Relaxed structures from a DFT study of the aqueous equilibrium [Ca(H2O)8]²⁺ + C2H4NO2⁻ ⇌ [Ca(C2H4NO2)(H2O)5]⁺ + 3 H2O; ligand, in any protonation state: glycinate

They can include metastable forms and fragments. Learned potentials proposed many of the starting structures.

A dissolved species (2 C, 1 Ca, 16 H, 1 N and 8 O atoms, charge +1, singlet), relaxed in B3LYP-D4 in a continuum of water:
28
pbc="F F F"
Ca 0.537 0.77 0.298
N -1.343 -2.934 -0.176
C -1.674 -2.446 -1.518
C -0.869 -1.204 -1.896
O 0.206 -0.976 -1.265
O -1.319 -0.462 -2.81
H -1.992 -3.675 0.094
H -0.409 -3.349 -0.166
H -1.505 -3.198 -2.312
H -2.742 -2.183 -1.552
O -0.466 1.856 -1.622
O 2.701 0.491 -0.795
O -1.19 -0.625 1.227
O 1.745 -0.191 2.149
O -0.85 2.254 1.643
O 1.795 2.828 0.665
H -1.149 2.541 -1.577
H -0.822 1.147 -2.217
H 3.555 0.754 -0.419
H 2.88 -0.318 -1.297
H -1.293 -1.549 0.82
H -1.564 -0.661 2.119
H 2.645 0.056 2.413
H 1.321 -0.528 2.953
H -0.817 3.221 1.585
H -1.78 2.039 1.819
H 2.72 2.942 0.397
H 1.679 3.401 1.438

A dissolved species (2 C, 1 Ca, 18 H, 1 N and 9 O atoms, charge +1, singlet), relaxed in B3LYP-D4 in a continuum of water:
31
pbc="F F F"
Ca 0.762 -0.139 -0.566
N -2.572 1.234 1.655
C -2.721 -0.154 2.102
C -1.876 -1.125 1.278
O -1.539 -0.782 0.104
O -1.545 -2.217 1.81
H -3.012 1.862 2.331
H -3.059 1.383 0.769
H -3.766 -0.518 2.061
H -2.398 -0.23 3.15
O 1.054 -2.016 0.97
O 2.92 0.432 0.607
O 1.771 1.643 -1.888
O 2.678 -1.38 -1.566
O -1.164 1.194 -1.66
O 0.101 1.351 1.209
O -0.044 -1.52 -2.433
H 1.515 -2.81 0.66
H 0.17 -2.319 1.291
H 2.969 0.252 1.559
H 3.257 1.336 0.509
H 2.679 1.596 -2.226
H 1.262 2.089 -2.582
H 2.814 -1.471 -2.521
H 3.507 -1.013 -1.221
H -1.246 2.12 -1.386
H -1.723 0.691 -1.031
H 0.552 2.118 1.588
H -0.887 1.449 1.41
H 0.49 -1.663 -3.229
H -0.949 -1.39 -2.756

A dissolved species (2 C, 1 Ca, 14 H, 1 N and 7 O atoms, charge +1, singlet), relaxed in B3LYP-D4 in a continuum of water:
25
pbc="F F F"
Ca -0.827 -0.717 -0.28
N 1.286 2.451 0.954
C 2.466 1.759 0.424
C 2.095 0.582 -0.475
O 0.936 0.58 -1.002
O 2.939 -0.335 -0.636
H 1.577 3.154 1.635
H 0.803 2.955 0.207
H 3.13 2.42 -0.165
H 3.063 1.372 1.262
O -0.373 0.471 1.708
O -2.7 0.723 -0.517
O -1.316 -1.368 -2.514
O -2.182 -2.42 0.656
O 0.99 -2.283 -0.122
H -3.009 1.369 0.137
H 1.185 -2.859 0.633
H -0.779 -1.177 -3.299
H -1.91 -3.313 0.917
H 0.217 1.287 1.536
H -2.037 -1.938 -2.822
H 1.829 -1.809 -0.328
H -0.935 0.678 2.468
H -3.124 -2.356 0.879
H -3.325 0.776 -1.256

A dissolved species (2 C, 1 Ca, 14 H, 1 N and 7 O atoms, charge +1, singlet), relaxed in B3LYP-D4 in a continuum of water:
25
pbc="F F F"
Ca 0.581 -0.559 -0.478
N -2.408 2.459 2.5
C -2.475 2.079 1.1
C -1.391 1.14 0.57
O -1.435 0.813 -0.657
O -0.483 0.705 1.336
H -2.441 1.631 3.096
H -1.52 2.921 2.702
H -2.449 2.981 0.465
H -3.443 1.594 0.889
O 2.078 1.253 -0.924
O 0.048 -0.625 -2.818
O 2.32 -1.983 -1.4
O 1.846 -1.159 1.477
O -0.684 -2.559 -0.135
H 2.432 1.839 -0.237
H 2.024 1.799 -1.724
H 0.527 -1.082 -3.526
H -0.698 -0.177 -3.246
H 2.298 -2.949 -1.469
H 3.235 -1.729 -1.593
H 2.61 -1.752 1.536
H 1.668 -0.862 2.382
H -1.533 -2.753 -0.56
H -0.708 -3.026 0.715

A dissolved species (2 C, 1 Ca, 14 H, 1 N and 7 O atoms, charge +1, singlet), relaxed in B3LYP-D4 in a continuum of water:
25
pbc="F F F"
Ca -0.069 0.358 0.468
N 0.931 -1.289 -1.185
C -0.094 -1.709 -2.147
C -1.5 -1.742 -1.533
O -1.682 -1.09 -0.455
O -2.39 -2.376 -2.144
H 1.766 -0.972 -1.68
H 1.23 -2.091 -0.624
H 0.112 -2.688 -2.61
H -0.134 -0.972 -2.966
O 0.451 -1.109 2.303
O -0.507 1.708 -1.476
O 0.178 2.528 1.548
O -2.099 0.755 1.753
O 2.313 0.836 0.57
H -2.813 0.1 1.738
H 1.298 -1.568 2.413
H -0.624 1.308 -2.352
H 2.737 1.432 1.206
H -0.57 3.088 1.808
H 0.918 3.138 1.405
H -0.205 -1.67 2.745
H -0.13 2.586 -1.642
H -2.141 1.164 2.632
H 3.025 0.276 0.225

A dissolved species (2 C, 1 Ca, 18 H, 1 N and 9 O atoms, charge +1, singlet), relaxed in B3LYP-D4 in a continuum of water:
31
pbc="F F F"
Ca 0.741 0.566 0.109
N -2.848 -1.61 0.488
C -2.511 -2.192 -0.815
C -1.41 -1.414 -1.533
O -1.217 -0.203 -1.21
O -0.736 -2.02 -2.409
H -3.466 -2.244 0.998
H -3.368 -0.738 0.369
H -3.373 -2.246 -1.507
H -2.157 -3.222 -0.667
O -0.427 -0.994 1.57
O -1.496 1.707 0.652
O 3.026 1.494 -0.386
O 2.448 -0.706 1.383
O 1.624 -0.866 -1.662
O 0.448 2.31 -1.599
O 1.171 2.122 1.935
H -0.44 2.643 -1.8
H 3.331 1.499 -1.307
H 2.307 -1.531 -1.488
H -0.005 -1.811 1.873
H 2.319 -0.944 2.314
H 2.064 2.388 2.202
H -1.877 1.039 0.044
H 3.327 -0.3 1.343
H 1.021 3.092 -1.608
H -1.887 1.514 1.517
H 3.252 2.373 -0.046
H -1.354 -1.259 1.256
H 0.619 2.906 2.073
H 0.875 -1.352 -2.091

A dissolved species (2 C, 1 Ca, 12 H, 1 N and 6 O atoms, charge +1, singlet), relaxed in B3LYP-D4 in a continuum of water:
22
pbc="F F F"
Ca -0.52 0.317 -0.328
N 0.932 -1.529 0.542
C 2.137 -0.944 1.149
C 2.55 0.39 0.509
O 1.667 1.015 -0.169
O 3.71 0.804 0.72
H 0.501 -2.186 1.194
H 1.193 -2.085 -0.276
H 1.925 -0.72 2.208
H 3.004 -1.624 1.135
O -0.938 1.117 1.871
O -1.643 2.255 -1.122
O -2.395 -1.131 -0.202
O -0.21 -0.297 -2.604
H 0.535 -0.032 -3.165
H -0.364 1.72 2.368
H -1.988 2.987 -0.587
H -3.315 -0.93 -0.436
H -0.877 -0.659 -3.208
H -1.763 1.063 2.377
H -1.751 2.532 -2.046
H -2.39 -2.062 0.069

A dissolved species (2 C, 1 Ca, 14 H, 1 N and 7 O atoms, charge +1, singlet), relaxed in B3LYP-D4 in a continuum of water:
25
pbc="F F F"
Ca 0.579 -0.552 -0.487
N -2.415 2.458 2.492
C -2.477 2.085 1.089
C -1.393 1.147 0.559
O -1.435 0.821 -0.668
O -0.483 0.714 1.325
H -2.453 1.626 3.084
H -1.527 2.916 2.7
H -2.448 2.99 0.459
H -3.445 1.602 0.872
O 2.079 1.256 -0.939
O 0.046 -0.643 -2.825
O 2.333 -1.964 -1.429
O 1.846 -1.159 1.462
O -0.685 -2.555 -0.156
H 2.397 1.872 -0.261
H 2.057 1.769 -1.762
H 0.53 -1.101 -3.529
H -0.705 -0.209 -3.256
H 2.301 -2.931 -1.36
H 3.272 -1.736 -1.343
H 2.606 -1.757 1.519
H 1.668 -0.866 2.369
H -1.518 -2.763 -0.608
H -0.731 -3.019 0.694

A dissolved species with 12 outer waters (2 C, 1 Ca, 40 H, 1 N and 20 O atoms, charge +1, singlet), relaxed in B3LYP-D4 in a continuum of water:
64
pbc="F F F"
Ca 0.411 -0.556 -0.421
N -1.132 -4.442 -0.985
C -1.766 -3.844 -2.164
C -1.153 -2.494 -2.53
O 0.008 -2.23 -2.081
O -1.819 -1.707 -3.246
H -1.651 -5.274 -0.699
H -0.184 -4.754 -1.205
H -1.705 -4.483 -3.066
H -2.835 -3.686 -1.958
O -0.513 0.617 -2.358
O 2.564 -0.821 -1.5
O -1.072 -2.261 0.602
O 1.626 -1.394 1.522
O -1.419 0.765 0.595
O 1.566 1.553 0.131
H -1.097 1.372 -2.129
H -1.064 -0.054 -2.823
H 3.333 -0.425 -1.04
H 2.765 -1.771 -1.658
H -1.055 -3.166 0.142
H -0.959 -2.395 1.563
H 2.366 -0.874 1.915
H 1.009 -1.584 2.269
H -1.566 1.593 0.069
H -2.257 0.252 0.503
H 2.532 1.429 -0.006
H 1.495 1.802 1.085
O 0.824 3.879 -1.154
H 1.019 4.614 -0.554
H 1.153 3.071 -0.687
O -0.4 -1.844 3.3
H -0.322 -2.249 4.176
H -0.654 -0.9 3.444
O -3.87 4.465 -1.401
H -3.644 5.186 -2.037
H -4.093 4.918 -0.574
O -3.458 -1.04 0.221
H -2.682 -1.637 0.373
H -4.057 -1.206 0.965
O 4.238 0.763 0.022
H 5.028 1.297 -0.143
H 4.208 0.591 0.993
O 3.542 0.256 2.607
H 4.033 0.04 3.413
H 2.89 0.958 2.85
O -0.893 0.842 3.235
H -1.594 1.277 3.742
H -1.17 0.889 2.28
O 1.504 2.047 2.838
H 0.627 1.675 3.112
H 1.543 2.948 3.192
O 2.394 -3.972 0.881
H 2.177 -3.045 1.144
H 3.267 -4.145 1.262
O -1.701 2.812 -1.145
H -0.881 3.359 -1.151
H -2.47 3.429 -1.225
O 2.389 -3.591 -1.87
H 2.432 -3.815 -0.911
H 1.465 -3.276 -1.996
O -3.172 6.36 -3.282
H -3.788 7.108 -3.349
H -2.313 6.77 -3.093

A dissolved species with 12 outer waters (2 C, 1 Ca, 38 H, 1 N and 19 O atoms, charge +1, singlet), relaxed in B3LYP-D4 in a continuum of water:
61
pbc="F F F"
Ca 0.483 0.392 -0.995
N -3.255 2.772 1.795
C -3.192 2.339 0.408
C -1.885 1.711 -0.054
O -1.761 1.398 -1.275
O -0.939 1.506 0.765
H -3.089 1.985 2.425
H -2.521 3.454 1.991
H -3.394 3.192 -0.26
H -3.988 1.603 0.209
O 1.405 2.585 -1.181
O -0.085 -0.181 -3.267
O 2.624 -0.355 -1.994
O 1.802 -0.167 0.967
O -0.502 -1.742 -0.447
H 1.388 3.06 -0.317
H 2.332 2.603 -1.511
H 0.359 -0.984 -3.614
H -1.043 -0.275 -3.451
H 2.468 -0.95 -2.761
H 3.12 -0.917 -1.353
H 2.566 -0.765 0.826
H 2.028 0.46 1.695
H -1.38 -2.004 -0.834
H -0.557 -1.885 0.528
O -2.88 -2.373 -1.564
H -2.831 -3.173 -2.11
H -2.989 -1.628 -2.205
O 1.924 1.601 3.043
H 1.027 1.304 3.346
H 2.506 1.552 3.816
O -0.651 0.754 3.404
H -0.893 1.116 2.521
H -0.544 -0.204 3.22
O 0.8 -4.169 3.303
H 1.114 -4.753 2.595
H 1.559 -4.088 3.903
O 0.882 3.579 1.349
H 0.091 3.013 1.236
H 1.417 3.062 1.987
O -2.891 -0.14 -3.141
H -2.694 0.549 -2.459
H -3.6 0.213 -3.697
O -5.75 3.875 2.252
H -5.789 4.124 3.187
H -4.834 3.483 2.129
O -0.092 -1.76 2.261
H 0.691 -1.277 1.913
H 0.255 -2.597 2.646
O 3.48 -2.101 -0.05
H 2.85 -2.776 -0.4
H 4.332 -2.546 0.067
O 1.437 -3.499 -1.25
H 1.173 -4.417 -1.087
H 0.681 -2.938 -0.936
O 3.852 2.093 -2.357
H 3.549 1.157 -2.285
H 4.649 2.144 -1.807
O 1.64 -2.294 -3.718
H 1.577 -2.904 -2.945
H 1.97 -2.818 -4.462

A dissolved species with 12 outer waters (2 C, 1 Ca, 42 H, 1 N and 21 O atoms, charge +1, singlet), relaxed in B3LYP-D4 in a continuum of water:
67
pbc="F F F"
Ca 0.271 -0.106 -0.369
N -0.812 -3.831 -2.135
C -1.406 -4.117 -0.829
C -1.659 -2.852 -0.015
O -1.512 -1.734 -0.568
O -2.007 -2.999 1.199
H -1.484 -3.352 -2.736
H -0.572 -4.705 -2.606
H -2.366 -4.664 -0.886
H -0.718 -4.753 -0.249
O -0.411 -0.8 1.949
O 1.192 -2.092 -1.445
O 2.071 1.153 -1.711
O 2.546 -0.585 0.767
O -0.536 0.274 -2.725
O -1.761 1.274 -0.274
O 0.851 1.999 0.912
H -1.037 -1.555 1.871
H 0.318 -1.102 2.535
H 1.854 -1.939 -2.144
H 0.509 -2.734 -1.809
H 2.725 1.56 -1.112
H 1.602 1.905 -2.146
H 3.043 0.261 0.811
H 3.153 -1.19 0.274
H -1.469 -0.024 -2.885
H -0.005 -0.163 -3.407
H -1.932 1.988 0.374
H -2.637 0.859 -0.435
H 0.373 1.986 1.772
H 0.523 2.807 0.455
O 1.945 -1.167 3.32
H 2.313 -1.023 2.408
H 2.337 -1.989 3.65
O 1.471 1.086 4.836
H 1.743 0.283 4.33
H 2.204 1.711 4.73
O -4.084 -1.315 1.729
H -3.297 -1.906 1.603
H -3.811 -0.679 2.408
O -0.697 1.642 3.22
H 0.035 1.551 3.876
H -0.795 0.739 2.838
O 3.268 -0.939 -2.971
H 3.636 -0.774 -3.851
H 2.883 -0.084 -2.657
O 3.502 2.004 0.597
H 4.105 2.575 1.094
H 2.584 2.21 0.901
O -0.309 4.224 -0.281
H 0.084 5.092 -0.104
H -1.045 4.122 0.364
O 0.26 2.958 -2.758
H -0.04 3.394 -1.933
H -0.238 2.113 -2.803
O -4.225 0.028 -0.628
H -5.009 0.597 -0.611
H -4.236 -0.48 0.227
O -3.098 -0.561 -3.086
H -3.553 -0.399 -2.227
H -3.587 -0.032 -3.733
O -2.104 3.35 1.607
H -2.98 3.596 1.939
H -1.655 2.859 2.334
O 4.339 -2.083 -0.705
H 4.109 -1.691 -1.58
H 5.24 -1.778 -0.52
